Relaxed structures from a DFT study of these cases:
- tetrakis(dimethylamido)zirconium adsorbed on a full inhibitor layer of (dimethylamino)trimethylsilane (bound by SiMe3(NMe2) → SiC5H14N* + ½ H2; 2.0 per nm²) on bare W(110)
- the reaction Zr(NMe2)4 → C8H23N4Zr* + H* (by C-H scission; Zr(NMe2)4 = tetrakis(dimethylamido)zirconium) at a full inhibitor layer of (dimethylamino)trimethylsilane (bound by SiMe3(NMe2) → SiC5H14N* + ½ H2; 2.0 per nm²) on bare W(110)
- the reaction Zr(NMe2)4 → Zr(NMe2)3* + NMe2* (Zr(NMe2)4 = tetrakis(dimethylamido)zirconium) at a full inhibitor layer of (dimethylamino)trimethylsilane (bound by SiMe3(NMe2) → SiC5H14N* + ½ H2; 2.0 per nm²) on bare W(110)
- the reaction [C5H14NSi]* + Zr(NMe2)4 → NMe2* + [C5H14NSi]Zr(NMe2)3* (Zr(NMe2)4 = tetrakis(dimethylamido)zirconium) at a full inhibitor layer of (dimethylamino)trimethylsilane (bound by SiMe3(NMe2) → SiC5H14N* + ½ H2; 2.0 per nm²) on bare W(110)
- tetrakis(dimethylamido)zirconium adsorbed on a full inhibitor layer of (dimethylamino)trimethylsilane (bound by SiMe3(NMe2) → SiC5H14N* + ½ H2; 2.0 per nm²), less one molecule per cell, on bare W(110)
- the reaction Zr(NMe2)4 → C8H23N4Zr* + H* (by C-H scission; Zr(NMe2)4 = tetrakis(dimethylamido)zirconium) at a full inhibitor layer of (dimethylamino)trimethylsilane (bound by SiMe3(NMe2) → SiC5H14N* + ½ H2; 2.0 per nm²), less one molecule per cell, on bare W(110)

They can include metastable forms and reference structures, such as a clean host or a free molecule. Learned potentials proposed many of the starting structures, and made any amorphous part.

A slab (C23H66N7Si3W84Zr), relaxed in r2SCAN+rVV10 with the first 42 atoms held:
184
Lattice="12.9382 0 0 -5.9863 11.47 0 0 0 30" pbc="T T F"
W 3.862 0.273 6
W 11.586 0.819 6
W 6.373 1.365 6
W 1.159 1.912 6
W 8.883 2.458 6
W 3.669 3.004 6
W -1.545 3.55 6
W 6.179 4.096 6
W 0.965 4.643 6
W 8.69 5.189 6
W 3.476 5.735 6
W -1.738 6.281 6
W 5.986 6.827 6
W 0.772 7.374 6
W 8.497 7.92 6
W 3.283 8.466 6
W -1.931 9.012 6
W 5.793 9.558 6
W 0.579 10.104 6
W -4.635 10.651 6
W 3.09 11.197 6
W 0 0 8.235
W 7.724 0.546 8.235
W 2.51 1.092 8.235
W 10.235 1.639 8.235
W 5.021 2.185 8.235
W -0.193 2.731 8.235
W 7.531 3.277 8.235
W 2.317 3.823 8.235
W 10.042 4.37 8.235
W 4.828 4.916 8.235
W -0.386 5.462 8.235
W 7.338 6.008 8.235
W 2.124 6.554 8.235
W -3.09 7.101 8.235
W 4.635 7.647 8.235
W -0.579 8.193 8.235
W 7.145 8.739 8.235
W 1.931 9.285 8.235
W -3.283 9.832 8.235
W 4.441 10.378 8.235
W -0.772 10.924 8.235
W 5.806 9.546 10.442
W 3.87 0.27 10.472
W 11.588 0.825 10.471
W 6.37 1.38 10.465
W 1.166 1.918 10.479
W 8.884 2.459 10.488
W 3.666 2.988 10.476
W -1.544 3.549 10.461
W 6.182 4.112 10.474
W 0.956 4.637 10.478
W 8.683 5.183 10.487
W 3.47 5.723 10.466
W -1.745 6.264 10.481
W 5.978 6.828 10.468
W 0.777 7.387 10.477
W 8.488 7.905 10.474
W 3.281 8.471 10.477
W -1.934 9.014 10.463
W 0.585 10.111 10.486
W -4.623 10.668 10.474
W 3.074 11.187 10.473
W 0.03 0.026 12.609
W 10.283 1.652 12.615
W 5.066 2.177 12.609
W 4.781 4.918 12.612
W -0.414 5.479 12.624
W 2.112 6.573 12.622
W -3.115 7.086 12.628
W 4.592 7.669 12.599
W -0.594 8.19 12.619
W 7.133 8.768 12.6
W -3.273 9.812 12.61
W 4.436 10.351 12.611
W -0.738 10.916 12.608
W 7.772 0.515 12.675
W 2.53 1.072 12.747
W -0.174 2.71 12.697
W 7.557 3.259 12.665
W 2.285 3.862 12.655
W 9.993 4.38 12.724
W 7.296 6.056 12.732
W 1.882 9.243 12.804
C 9.444 0.257 14.306
H 4.291 10.902 14.475
C 0.806 3.446 14.6
H 7.898 3.3 14.718
C 8.93 3.792 14.651
H 1.839 3.941 14.68
H 10.005 1.125 14.752
N 2.59 1.162 15.134
H 4.653 1.578 15.073
H 0.202 4.22 15.101
N 7.162 6.091 15.113
H -2.82 7.314 15.119
H 9.533 3.052 15.193
H 5.067 5.801 15.162
H 7.886 8.085 15.23
N 1.852 9.361 15.189
H 6.505 11.447 15.173
H 6.124 7.919 15.327
H 0.08 8.216 15.318
H 3.648 2.995 15.4
H 6.017 4.314 15.361
H 2.314 7.308 15.366
H -0.177 9.962 15.387
H -4.081 10.635 15.353
H -2.325 10.834 15.395
H 3.715 8.382 15.46
H 6.339 0.862 15.572
C 3.762 1.932 15.611
C 5.972 5.372 15.623
C 7.076 7.474 15.637
Si 1.067 1.969 15.713
Si 8.671 5.286 15.717
C 0.478 9.157 15.715
Si 2.443 11.012 15.707
C -3.274 11.274 15.715
C 2.675 8.263 15.763
C -2.933 6.573 15.924
C -0.271 0.697 15.982
H -1.966 6.074 16.014
H 11.726 1.231 16.141
C 7.069 0.638 16.345
H 0.14 6.47 16.488
H 7.532 1.584 16.648
H 3.926 1.778 16.686
H 5.891 5.479 16.711
H 7.129 7.485 16.736
H -3.122 7.127 16.85
H 0.491 9.098 16.815
H -3.295 11.313 16.815
H -0.054 0.132 16.895
H 2.598 8.24 16.858
H 4.504 10.218 16.914
H 6.572 0.208 17.218
H 1.481 5.611 17.244
C 3.589 10.756 17.173
C 0.469 5.985 17.417
C 1.418 2.546 17.477
H 2.125 3.374 17.532
H 7.614 3.902 17.548
C 8.35 4.706 17.487
H 9.866 0.267 17.561
H -0.192 5.117 17.576
H 4.945 7.445 17.642
H 0.482 2.881 17.935
H 9.291 4.322 17.897
H 3.951 5.057 17.941
H 3.09 10.215 17.983
H 1.801 1.729 18.097
H 8.023 5.516 18.146
H -1.284 8.025 18.098
N 0.448 6.877 18.547
C 4.788 7.531 18.726
C -0.873 7.365 18.877
H 4.652 8.592 18.948
C 3.847 5.34 19.002
H -1.59 6.544 19.027
N 3.649 6.763 19.165
H 5.718 7.199 19.218
H 0.229 10.261 19.339
H 2.997 4.778 19.404
H 4.75 4.987 19.525
H 1.596 11.381 19.464
H -0.847 7.944 19.813
Zr 1.856 7.434 19.921
C 1.054 10.575 19.984
N 1.917 9.458 20.279
H 0.731 4.7 20.578
H 3.699 10.565 20.601
H 0.623 11.013 20.897
C 3.048 9.834 21.104
H 3.672 8.957 21.333
C 0.886 5.03 21.611
N 1.385 6.387 21.648
H 1.581 4.32 22.089
H -0.08 4.936 22.133
H 2.736 10.27 22.065
C 1.53 6.868 23.002
H 1.908 7.895 23.012
H 0.57 6.867 23.543
H 2.229 6.25 23.588

A slab (C23H66N7Si3W84Zr), relaxed in r2SCAN+rVV10 with the first 42 atoms held:
184
Lattice="12.9382 0 0 -5.9863 11.47 0 0 0 30" pbc="T T F"
W 3.862 0.273 6
W 11.586 0.819 6
W 6.373 1.365 6
W 1.159 1.912 6
W 8.883 2.458 6
W 3.669 3.004 6
W -1.545 3.55 6
W 6.179 4.096 6
W 0.965 4.643 6
W 8.69 5.189 6
W 3.476 5.735 6
W -1.738 6.281 6
W 5.986 6.827 6
W 0.772 7.374 6
W 8.497 7.92 6
W 3.283 8.466 6
W -1.931 9.012 6
W 5.793 9.558 6
W 0.579 10.104 6
W -4.635 10.651 6
W 3.09 11.197 6
W 0 0 8.235
W 7.724 0.546 8.235
W 2.51 1.092 8.235
W 10.235 1.639 8.235
W 5.021 2.185 8.235
W -0.193 2.731 8.235
W 7.531 3.277 8.235
W 2.317 3.823 8.235
W 10.042 4.37 8.235
W 4.828 4.916 8.235
W -0.386 5.462 8.235
W 7.338 6.008 8.235
W 2.124 6.554 8.235
W -3.09 7.101 8.235
W 4.635 7.647 8.235
W -0.579 8.193 8.235
W 7.145 8.739 8.235
W 1.931 9.285 8.235
W -3.283 9.832 8.235
W 4.441 10.378 8.235
W -0.772 10.924 8.235
W 5.805 9.546 10.444
W 3.866 0.269 10.476
W 11.584 0.821 10.466
W 6.366 1.378 10.465
W 1.168 1.917 10.476
W 8.882 2.458 10.485
W 3.67 2.985 10.467
W -1.54 3.553 10.466
W 6.185 4.115 10.472
W 0.956 4.642 10.471
W 8.685 5.182 10.488
W 3.475 5.728 10.46
W -1.744 6.266 10.482
W 5.984 6.831 10.469
W 0.774 7.385 10.482
W 8.49 7.906 10.477
W 3.282 8.471 10.477
W -1.932 9.016 10.468
W 0.582 10.109 10.488
W -4.622 10.669 10.478
W 3.071 11.184 10.472
W 0.026 0.029 12.609
W 10.269 1.647 12.611
W 5.057 2.176 12.601
W 2.302 3.871 12.617
W 4.792 4.926 12.605
W 2.132 6.588 12.618
W -3.103 7.081 12.621
W 4.601 7.67 12.605
W -0.589 8.18 12.625
W 7.136 8.769 12.605
W -3.274 9.822 12.618
W 4.438 10.354 12.615
W -0.75 10.918 12.623
W 7.761 0.507 12.667
W -0.192 2.705 12.663
W 7.55 3.258 12.661
W 9.988 4.376 12.726
W -0.398 5.457 12.658
W 7.308 6.057 12.742
W 2.504 1.095 12.772
W 1.885 9.235 12.816
C 9.402 0.268 14.3
C 0.719 3.689 14.456
H 4.217 10.894 14.497
C 8.929 3.754 14.638
H 1.791 4.118 14.56
H 7.88 3.292 14.698
H 9.963 1.12 14.765
H 0.172 4.523 14.951
N 7.218 6.093 15.14
N 2.47 1.375 15.162
H 4.552 1.735 15.153
H 9.507 2.993 15.178
H 5.115 5.892 15.197
H -2.697 7.2 15.226
N 1.923 9.331 15.201
H 12.342 0.263 15.315
H 6.269 7.969 15.343
H 8.037 8.049 15.27
H 3.577 3.185 15.374
H 5.998 4.368 15.391
H 2.659 7.366 15.416
H 3.909 8.613 15.438
H -0.184 9.587 15.392
H 5.953 0.365 15.497
H 0.387 7.921 15.504
H -4.278 10.886 15.473
H -2.52 11.025 15.544
C 3.653 2.131 15.641
Si 0.948 2.256 15.657
Si 8.697 5.227 15.739
C 5.999 5.426 15.658
C 7.195 7.478 15.666
Si 2.322 11.05 15.666
C 2.528 0.044 15.82
C 2.9 8.371 15.778
C 0.61 8.954 15.787
C -2.845 6.437 15.999
C -0.408 1.038 16.064
H -1.908 5.876 16.051
C 6.781 0.507 16.188
H 7.004 1.578 16.204
H 11.601 1.602 16.188
H 3.773 2.028 16.727
H 5.927 5.533 16.747
H 7.23 7.484 16.765
H 2.487 0.148 16.915
H 2.857 8.382 16.875
H 0.64 9.025 16.885
H -0.184 0.556 17.023
H -2.991 6.95 16.957
H 4.387 10.583 17.022
H 6.482 0.199 17.195
C 3.4 11.013 17.204
C 1.29 3.055 17.332
H 2.003 3.88 17.269
H 9.534 0.579 17.531
H 7.602 3.789 17.506
C 8.348 4.587 17.482
H -0.679 7.123 17.599
H 5.032 7.897 17.622
H 0.349 3.465 17.711
H 3.561 5.797 17.664
H 0.929 6.401 17.675
H 9.281 4.175 17.883
H 2.932 10.472 18.033
H 1.655 2.343 18.078
H 8.027 5.373 18.171
C 0.027 6.604 18.259
H -0.432 5.636 18.523
C 4.96 7.89 18.719
C 3.606 5.903 18.761
H 4.445 5.286 19.119
H 5.841 7.348 19.098
H 5.026 8.926 19.06
H 2.685 5.457 19.162
N 3.732 7.285 19.169
N 0.328 7.39 19.431
H 7.423 0.308 19.482
H -1.589 8.263 19.633
H 0.202 10.519 19.664
C 1.063 10.986 20.149
C -0.862 7.668 20.207
Zr 2.127 7.953 20.256
N 2.08 10 20.423
H 3.762 11.291 20.369
H -1.372 6.746 20.528
C 3.257 10.579 21.039
H 6.699 0.01 21.069
H -0.617 8.24 21.109
H 3.984 9.798 21.296
H 3.638 5.672 21.755
H 3.013 11.111 21.971
N 2.288 7.22 22.189
C 3.086 6.088 22.602
H 2.469 5.281 23.028
H 0.996 8.672 22.983
C 1.556 7.787 23.299
H 3.824 6.366 23.371
H 0.838 7.073 23.733
H 2.229 8.1 24.112

A slab (C15H42N3Si3W84), relaxed in r2SCAN+rVV10 with the first 42 atoms held:
147
Lattice="12.9382 0 0 -5.9863 11.47 0 0 0 25" pbc="T T F"
W 3.862 0.273 6
W 11.586 0.819 6
W 6.373 1.365 6
W 1.159 1.912 6
W 8.883 2.458 6
W 3.669 3.004 6
W -1.545 3.55 6
W 6.179 4.096 6
W 0.965 4.643 6
W 8.69 5.189 6
W 3.476 5.735 6
W -1.738 6.281 6
W 5.986 6.827 6
W 0.772 7.374 6
W 8.497 7.92 6
W 3.283 8.466 6
W -1.931 9.012 6
W 5.793 9.558 6
W 0.579 10.104 6
W -4.635 10.651 6
W 3.09 11.197 6
W 0 0 8.235
W 7.724 0.546 8.235
W 2.51 1.092 8.235
W 10.235 1.639 8.235
W 5.021 2.185 8.235
W -0.193 2.731 8.235
W 7.531 3.277 8.235
W 2.317 3.823 8.235
W 10.042 4.37 8.235
W 4.828 4.916 8.235
W -0.386 5.462 8.235
W 7.338 6.008 8.235
W 2.124 6.554 8.235
W -3.09 7.101 8.235
W 4.635 7.647 8.235
W -0.579 8.193 8.235
W 7.145 8.739 8.235
W 1.931 9.285 8.235
W -3.283 9.832 8.235
W 4.441 10.378 8.235
W -0.772 10.924 8.235
W 3.877 0.266 10.46
W 11.587 0.822 10.488
W 6.368 1.379 10.451
W 1.16 1.907 10.474
W 8.884 2.456 10.487
W 3.67 2.997 10.468
W -1.55 3.558 10.456
W 6.186 4.115 10.473
W 0.955 4.64 10.471
W 8.685 5.185 10.487
W 3.471 5.731 10.467
W -1.744 6.269 10.472
W 5.98 6.829 10.471
W 0.777 7.387 10.483
W 8.489 7.907 10.477
W 3.281 8.468 10.48
W -1.936 9.014 10.47
W 5.807 9.559 10.453
W 0.584 10.106 10.487
W -4.627 10.663 10.479
W 3.076 11.184 10.472
W 7.751 0.506 12.649
W 10.252 1.624 12.631
W 5.038 2.188 12.606
W 2.347 3.871 12.625
W 4.815 4.919 12.617
W -0.385 5.431 12.631
W 2.123 6.544 12.626
W -3.099 7.081 12.618
W 4.604 7.667 12.609
W -0.6 8.18 12.623
W 7.143 8.771 12.603
W -3.288 9.816 12.628
W 4.434 10.369 12.622
W -0.774 10.924 12.614
W 0.028 0.009 12.711
W 2.515 1.118 12.659
W -0.177 2.726 12.655
W 7.552 3.252 12.654
W 10.007 4.369 12.716
W 7.314 6.04 12.748
W 1.874 9.221 12.808
C 9.313 0.257 14.334
C 0.796 1.301 14.377
H 1.93 1.506 14.541
H 4.026 10.829 14.549
H 0.394 2.373 14.561
C 8.987 3.713 14.619
H 7.954 3.222 14.69
H 9.872 1.064 14.863
H 5.109 5.637 15.141
N 7.199 5.964 15.14
H 5.515 0.14 15.199
H 9.593 2.967 15.15
H -2.781 7.221 15.195
N 1.859 9.31 15.181
H 7.884 7.958 15.324
H -0.27 9.27 15.297
H 6.072 4.164 15.358
H 6.124 7.754 15.383
H 2.859 7.478 15.488
H 0.53 7.708 15.533
H 3.924 8.886 15.499
C 6.01 5.219 15.62
H 6.753 9.823 15.626
Si 2.006 11.088 15.555
Si 8.724 5.176 15.734
C 7.079 7.326 15.701
H -2.669 10.475 15.739
C 2.947 8.518 15.815
C 0.592 8.777 15.751
C 6.32 0.393 15.894
H 6.421 1.481 15.853
H -1.906 5.948 16.022
C -2.874 6.455 15.976
H 3.664 1.535 16.131
H 5.413 10.837 16.102
Si 0.532 0.653 16.165
C 6.449 10.592 16.331
H 11.659 2.253 16.592
H -3.994 9.705 16.626
H 5.895 5.325 16.707
C -3.259 10.51 16.671
H 7.105 7.31 16.801
H 0.566 8.923 16.84
H 6.009 0.114 16.908
N 2.075 0.32 16.871
H -3.039 6.973 16.928
H 2.87 8.563 16.908
C 3.033 1.402 17.022
H 0.251 2.99 17.036
C -0.314 2.055 17.071
H 2.519 2.346 17.214
H 3.805 10.862 17.349
C 2.799 11.267 17.258
H 6.5 10.205 17.354
H 8.837 0.866 17.492
H 7.696 3.68 17.478
C 8.407 4.509 17.468
H -2.577 10.298 17.506
H 3.696 1.201 17.873
H 9.356 4.132 17.864
H 2.174 10.804 18.028
H -0.498 1.798 18.116
H 8.051 5.273 18.165

A slab (C23H66N7Si3W84Zr), relaxed in r2SCAN+rVV10 with the first 42 atoms held:
184
Lattice="12.9382 0 0 -5.9863 11.47 0 0 0 30" pbc="T T F"
W 3.862 0.273 6
W 11.586 0.819 6
W 6.373 1.365 6
W 1.159 1.912 6
W 8.883 2.458 6
W 3.669 3.004 6
W -1.545 3.55 6
W 6.179 4.096 6
W 0.965 4.643 6
W 8.69 5.189 6
W 3.476 5.735 6
W -1.738 6.281 6
W 5.986 6.827 6
W 0.772 7.374 6
W 8.497 7.92 6
W 3.283 8.466 6
W -1.931 9.012 6
W 5.793 9.558 6
W 0.579 10.104 6
W -4.635 10.651 6
W 3.09 11.197 6
W 0 0 8.235
W 7.724 0.546 8.235
W 2.51 1.092 8.235
W 10.235 1.639 8.235
W 5.021 2.185 8.235
W -0.193 2.731 8.235
W 7.531 3.277 8.235
W 2.317 3.823 8.235
W 10.042 4.37 8.235
W 4.828 4.916 8.235
W -0.386 5.462 8.235
W 7.338 6.008 8.235
W 2.124 6.554 8.235
W -3.09 7.101 8.235
W 4.635 7.647 8.235
W -0.579 8.193 8.235
W 7.145 8.739 8.235
W 1.931 9.285 8.235
W -3.283 9.832 8.235
W 4.441 10.378 8.235
W -0.772 10.924 8.235
W 3.866 0.267 10.471
W 11.589 0.82 10.479
W 6.365 1.375 10.457
W 1.158 1.897 10.49
W 8.881 2.468 10.477
W 3.659 2.987 10.469
W -1.537 3.559 10.457
W 6.185 4.117 10.473
W 0.956 4.629 10.478
W 8.683 5.19 10.485
W 3.478 5.732 10.466
W -1.743 6.266 10.473
W 5.981 6.835 10.47
W 0.781 7.381 10.487
W 8.488 7.908 10.475
W 3.279 8.47 10.485
W -1.93 9.009 10.458
W 5.813 9.563 10.458
W 0.584 10.103 10.487
W -4.622 10.66 10.476
W 3.073 11.185 10.462
W 10.22 1.665 12.554
W 5.066 2.165 12.59
W 2.303 3.79 12.629
W 4.81 4.931 12.611
W -0.407 5.418 12.633
W -3.103 7.088 12.615
W 4.611 7.688 12.608
W -0.581 8.167 12.614
W 7.127 8.783 12.61
W -3.288 9.808 12.594
W 4.424 10.368 12.624
W -0.736 10.899 12.607
W 0.002 0.045 12.728
W 7.753 0.507 12.658
W -0.18 2.73 12.69
W 7.549 3.268 12.654
W 9.988 4.383 12.733
W 7.301 6.055 12.743
W 2.12 6.558 12.654
W 2.566 1.076 12.753
W 1.889 9.226 12.818
H 3.103 5.12 13.724
C 9.41 0.311 14.283
H 4.278 10.978 14.478
H 9.922 1.206 14.717
C -0.211 1.322 14.65
H -0.18 2.459 14.736
H 7.929 3.262 14.709
C 8.959 3.761 14.657
H 11.767 1.069 15.119
N 7.173 6.029 15.149
N 2.722 0.895 15.183
H 4.451 2.11 15.177
H 9.564 3.021 15.198
H 5.085 5.762 15.203
H -2.879 7.317 15.211
N 1.909 9.426 15.238
H -1.507 11.23 15.155
H 7.912 7.997 15.3
H -2.985 10.254 15.26
H 2.942 2.98 15.437
H 6.012 4.255 15.357
H 6.15 7.861 15.366
H -0.165 9.809 15.439
H 6.259 0.968 15.485
H 2.572 7.44 15.47
H 0.281 8.106 15.467
H 3.864 8.642 15.504
C 5.983 5.307 15.647
C -2.503 11.175 15.603
C 3.477 2.065 15.681
Si 8.688 5.234 15.74
H 0.643 5.871 15.7
C 7.089 7.399 15.691
H 7.369 9.933 15.705
Si 2.383 11.125 15.684
C 2.84 8.439 15.823
C 0.576 9.104 15.802
Si 1.051 0.831 15.897
H -1.938 5.996 15.854
H 2.783 4.915 15.96
C -2.898 6.506 15.951
C 6.958 0.715 16.279
C -5.354 10.6 16.538
H 7.401 1.648 16.643
H 5.908 5.391 16.74
H -2.392 11.137 16.7
H 3.646 2.004 16.765
H 0.03 4.661 16.834
C 0.459 5.668 16.768
H 7.124 7.401 16.791
H -2.966 6.962 16.947
H 2.781 8.465 16.924
H 0.61 9.121 16.904
C 2.774 5.23 16.999
H 4.451 10.477 16.966
H 6.426 0.251 17.115
H -0.275 6.381 17.139
H 6.673 10.698 17.137
H 1.355 2.963 17.228
H -4.586 10.153 17.173
C 3.529 11.021 17.179
C 1.03 1.939 17.419
H 9.787 0.572 17.469
C 8.379 4.625 17.506
N 1.681 5.756 17.544
H 7.637 3.825 17.559
H 3.698 5.212 17.572
H 0.004 1.973 17.802
H 4.613 7.5 17.762
H 9.321 4.226 17.897
H 3.052 10.552 18.046
H 1.661 1.537 18.218
H 8.065 5.426 18.183
H -1.097 8.736 18.476
C 4.969 7.65 18.784
H 5.409 8.658 18.834
H 5.784 6.929 18.957
H -0.827 7.114 19.135
H 0.597 10.566 19.195
Zr 1.97 6.903 19.342
C -0.687 8.185 19.335
N 0.712 8.49 19.568
N 3.9 7.481 19.747
H 2.683 4.287 19.958
C 0.915 9.861 19.977
H -1.303 8.426 20.214
H 1.971 10.043 20.185
H 1.24 3.559 20.66
C 1.983 4.358 20.802
N 1.366 5.669 20.857
H 0.339 10.099 20.883
C 4.384 7.627 21.106
H 5.18 6.903 21.335
H 4.797 8.631 21.277
H 2.552 4.135 21.716
H 3.574 7.469 21.823
H -0.366 5.078 21.912
C 0.453 5.812 21.962
H 0.015 6.811 21.962
H 0.959 5.663 22.928

A slab (C23H66N7Si3W84Zr), relaxed in r2SCAN+rVV10 with the first 42 atoms held:
184
Lattice="12.9382 0 0 -5.9863 11.47 0 0 0 30" pbc="T T F"
W 3.862 0.273 6
W 11.586 0.819 6
W 6.373 1.365 6
W 1.159 1.912 6
W 8.883 2.458 6
W 3.669 3.004 6
W -1.545 3.55 6
W 6.179 4.096 6
W 0.965 4.643 6
W 8.69 5.189 6
W 3.476 5.735 6
W -1.738 6.281 6
W 5.986 6.827 6
W 0.772 7.374 6
W 8.497 7.92 6
W 3.283 8.466 6
W -1.931 9.012 6
W 5.793 9.558 6
W 0.579 10.104 6
W -4.635 10.651 6
W 3.09 11.197 6
W 0 0 8.235
W 7.724 0.546 8.235
W 2.51 1.092 8.235
W 10.235 1.639 8.235
W 5.021 2.185 8.235
W -0.193 2.731 8.235
W 7.531 3.277 8.235
W 2.317 3.823 8.235
W 10.042 4.37 8.235
W 4.828 4.916 8.235
W -0.386 5.462 8.235
W 7.338 6.008 8.235
W 2.124 6.554 8.235
W -3.09 7.101 8.235
W 4.635 7.647 8.235
W -0.579 8.193 8.235
W 7.145 8.739 8.235
W 1.931 9.285 8.235
W -3.283 9.832 8.235
W 4.441 10.378 8.235
W -0.772 10.924 8.235
W 3.868 0.267 10.472
W 11.589 0.819 10.48
W 6.366 1.375 10.457
W 1.157 1.896 10.49
W 8.881 2.467 10.479
W 3.657 2.986 10.47
W -1.538 3.558 10.457
W 6.185 4.117 10.472
W 0.955 4.629 10.477
W 8.684 5.189 10.485
W 3.476 5.732 10.465
W -1.743 6.267 10.474
W 5.981 6.835 10.469
W 0.781 7.383 10.486
W 8.488 7.906 10.477
W 3.28 8.47 10.481
W -1.93 9.009 10.46
W 5.814 9.562 10.456
W 0.583 10.104 10.488
W -4.621 10.662 10.476
W 3.072 11.184 10.463
W 10.219 1.661 12.558
W 5.069 2.167 12.586
W 2.301 3.793 12.623
W 4.811 4.929 12.612
W -0.41 5.42 12.63
W 2.12 6.561 12.645
W -3.105 7.09 12.621
W 4.612 7.686 12.604
W -0.583 8.17 12.614
W 7.128 8.78 12.608
W -3.287 9.816 12.592
W 4.424 10.365 12.62
W -0.741 10.904 12.613
W 0.007 0.044 12.725
W 7.753 0.504 12.66
W -0.181 2.728 12.687
W 7.553 3.262 12.653
W 9.99 4.381 12.728
W 7.296 6.048 12.741
W 2.568 1.079 12.768
W 1.889 9.226 12.82
H 3.09 5.126 13.723
C 9.409 0.291 14.281
H 4.29 10.971 14.468
C -0.206 1.313 14.643
H 9.911 1.187 14.725
H -0.112 2.445 14.745
H 7.951 3.244 14.712
C 8.97 3.761 14.653
H 11.767 1.103 15.122
H 5.059 5.615 15.128
N 7.135 5.979 15.123
H -2.978 7.357 15.133
H 4.61 0.14 15.244
N 2.715 1.035 15.181
H 4.255 2.489 15.214
H 9.588 3.033 15.195
H 7.787 7.971 15.25
N 1.895 9.392 15.218
H -2.709 10.454 15.34
H 2.63 3.148 15.418
H 6.053 4.157 15.352
H 2.51 7.388 15.427
H 6.036 7.765 15.383
H 0.218 8.117 15.382
H -0.171 9.838 15.442
H 3.832 8.553 15.482
H -4.826 9.817 15.524
H 6.38 1.078 15.557
C 5.966 5.213 15.609
C 3.28 2.311 15.683
Si 8.674 5.239 15.732
C 7.005 7.344 15.67
Si 2.411 11.074 15.699
C -2.369 11.437 15.666
H 1.041 5.838 15.778
H -1.976 6.108 15.841
C 2.805 8.371 15.801
C 0.546 9.088 15.767
Si 1.055 0.775 15.882
C -2.963 6.567 15.899
C 7.047 0.717 16.338
C -5.135 10.457 16.349
H 0.085 4.52 16.427
H 3.162 5.328 16.499
H 6.745 10.254 16.539
H 5.849 5.322 16.695
C 0.552 5.482 16.696
H 7.56 1.586 16.764
H 3.407 2.285 16.772
H 7.084 7.349 16.767
H -2.292 11.453 16.765
H -3.068 7.062 16.871
H 2.749 8.374 16.898
H 0.578 9.035 16.864
H 4.526 10.398 16.86
H -0.246 6.176 16.963
H 6.474 0.248 17.141
C 3.608 10.917 17.141
H -4.569 10.194 17.247
H 1.042 2.809 17.406
H 9.867 0.455 17.471
C 0.907 1.731 17.49
C 8.381 4.655 17.5
C 2.798 5.199 17.516
H 7.664 3.834 17.568
N 1.468 5.317 17.796
H 4.885 7.196 17.756
H -0.095 1.55 17.893
H 9.333 4.295 17.905
H 3.179 10.39 17.997
H 1.619 1.366 18.237
H 3.417 4.609 18.196
H 8.038 5.459 18.158
H 5.29 8.8 18.397
H -1.441 8.031 18.501
C 5.014 7.771 18.674
H -0.041 10.056 18.787
H -0.888 6.508 19.205
H 5.87 7.348 19.226
C -0.859 7.596 19.332
N 0.501 8.088 19.34
Zr 2.042 6.671 19.363
N 3.802 7.725 19.449
H 1.559 9.889 19.532
C 0.534 9.513 19.557
H -1.395 7.834 20.265
H 4.012 9.602 20.42
H 0.079 4.764 20.522
H 0.094 9.793 20.528
C 3.877 8.534 20.649
N 1.978 5.497 21.053
H 2.952 8.445 21.239
C 0.807 4.694 21.336
H 4.707 8.229 21.305
H 1.066 3.629 21.443
H 3.862 5.957 21.85
C 2.974 5.37 22.093
H 3.291 4.324 22.222
H 0.304 5.005 22.265
H 2.597 5.714 23.069
